Relaxed structures: R-3m Sb(0001) on P-3m1 MgBr2(0001)

3 cells of Sb(0001) on 4 of MgBr2(0001), with [1-100] along [11-20]; the film is strained by +2.0% and +2.0% in the plane and −2.7% along its normal. The learned potential PET-MAD placed the film on the substrate, for up to three pairs of terminations. DFT then relaxed up to 6 Å on each side of the interface, with the rest of the substrate held and the rest of the film rigid, and the same atoms of each slab alone.

The interface (Br24Mg12Sb24), relaxed in r2SCAN+rVV10:
60
Lattice="7.6472 0 0 -3.8236 6.6227 0 0 0 44.8" pbc="T T F"
Br 1.914 1.105 6.617
Br 5.737 1.105 6.617
Br 0.002 4.416 6.617
Br 3.826 4.416 6.617
Mg 0 0.002 8.12
Mg 3.824 0.002 8.12
Mg -1.912 3.314 8.12
Mg 1.912 3.314 8.12
Br 0.003 2.209 9.615
Br 3.826 2.209 9.615
Br -1.909 5.52 9.615
Br 1.914 5.52 9.615
Br 1.912 1.104 12.875
Br 5.735 1.104 12.875
Br 0 4.415 12.875
Br 3.824 4.415 12.875
Mg 0 0 14.372
Mg 3.824 0 14.372
Mg -1.912 3.311 14.372
Mg 1.912 3.311 14.372
Br 0 2.208 15.869
Br 3.824 2.208 15.869
Br -1.912 5.519 15.869
Br 1.912 5.519 15.869
Br 1.914 1.106 19.075
Br 5.741 1.101 19.068
Br 0.005 4.421 19.069
Br 3.82 4.416 19.069
Mg 7.64 0.008 20.57
Mg -1.91 3.312 20.557
Mg 1.923 3.317 20.572
Mg 0.001 6.614 20.569
Br 0.015 2.235 22.058
Br 3.843 2.184 22.056
Br -1.941 5.518 22.053
Br 1.913 5.52 22.088
Sb 6.939 1.058 25.63
Sb 3.115 3.322 25.63
Sb -0.657 5.501 25.633
Sb 1.858 1.086 27.094
Sb 5.681 3.293 27.095
Sb 1.859 5.502 27.149
Sb 4.407 1.087 29.365
Sb 0.583 3.291 29.364
Sb 4.409 5.5 29.365
Sb 6.955 1.083 30.829
Sb 3.132 3.291 30.829
Sb -0.692 5.498 30.829
Sb 1.857 1.083 33.031
Sb 5.681 3.291 33.031
Sb 1.857 5.498 33.031
Sb 4.405 1.083 34.485
Sb 0.582 3.291 34.485
Sb 4.406 5.498 34.485
Sb 6.957 1.082 36.774
Sb 3.133 3.289 36.774
Sb -0.69 5.497 36.774
Sb 1.859 1.079 38.23
Sb 5.682 3.287 38.23
Sb 1.859 5.494 38.23

The strained slab of R-3m Sb(0001) alone (Sb24), relaxed in r2SCAN+rVV10:
24
Lattice="7.6472 0 0 -3.8236 6.6227 0 0 0 25.6" pbc="T T F"
Sb 6.956 1.085 6.48
Sb 3.132 3.292 6.48
Sb -0.692 5.5 6.48
Sb 1.857 1.085 7.969
Sb 5.681 3.293 7.969
Sb 1.857 5.5 7.969
Sb 4.408 1.084 10.234
Sb 0.584 3.292 10.234
Sb 4.408 5.499 10.234
Sb 6.955 1.083 11.697
Sb 3.132 3.29 11.697
Sb -0.692 5.498 11.697
Sb 1.857 1.083 13.898
Sb 5.681 3.29 13.898
Sb 1.857 5.498 13.898
Sb 4.406 1.083 15.352
Sb 0.582 3.29 15.352
Sb 4.406 5.498 15.352
Sb 6.957 1.082 17.641
Sb 3.133 3.289 17.641
Sb -0.69 5.497 17.641
Sb 1.859 1.079 19.098
Sb 5.683 3.286 19.098
Sb 1.859 5.494 19.098
